Relaxed point defects in AlGaBeSiN4 (I-4)

Each is one defect in a periodic cell, named by the atoms that it adds and removes. Nearby atoms may have rearranged, and its site needn't be the most stable one. Unless it was free, the lattice is the bulk crystal's, which may come from another functional.

One interstitial H atom (Al5Be5Ga5HN20Si5, net moment 1 μB), relaxed in r2SCAN with the lattice free:
41
Lattice="-2.1309 -6.385 4.2213 6.4152 -2.1515 4.1976 2.0892 6.4215 4.2553" pbc="T T T"
Ga -0.033 -2.238 2.013
Si 2.182 -0.006 2.002
N 1.243 -1.126 3.004
N 3.138 0.914 3.136
N 1.093 3.3 3.171
H 0.663 -0.554 3.606
Be -0.005 -4.269 4.18
Al 2.201 -2.231 4.204
Be 4.265 -0.033 4.214
Al 2.109 2.095 4.194
N -0.952 -5.372 5.242
N 0.939 -3.15 5.243
N 5.234 -3.181 5.235
N 3.304 -1.138 5.249
N 5.2 1.091 5.241
N 3.291 3.117 5.233
N 0.928 1.124 5.29
Ga 2.132 -4.262 6.31
Si 4.273 -2.156 6.306
Si -0.02 -2.133 6.321
Ga 2.123 -0.011 6.331
Ga 6.401 -0.022 6.284
Si 4.254 2.113 6.311
N 5.281 -5.487 7.347
N 3.244 -7.353 7.426
N 3.243 -3.087 7.38
N 0.983 -1.173 7.39
N 5.277 -1.18 7.356
N 3.228 1.184 7.395
N 5.288 3.067 7.361
Al 4.263 -4.292 8.404
Be 2.099 -2.132 8.419
Be 6.376 2.134 8.421
Al -0.04 0.015 8.457
Al 4.268 -0.006 8.46
Be 5.947 -1.778 8.829
N 3.011 -1.014 9.436
N 5.423 -3.279 9.474
N 5.416 1.088 9.485
Ga 4.253 -2.071 10.519
Si 6.311 -0.022 10.527
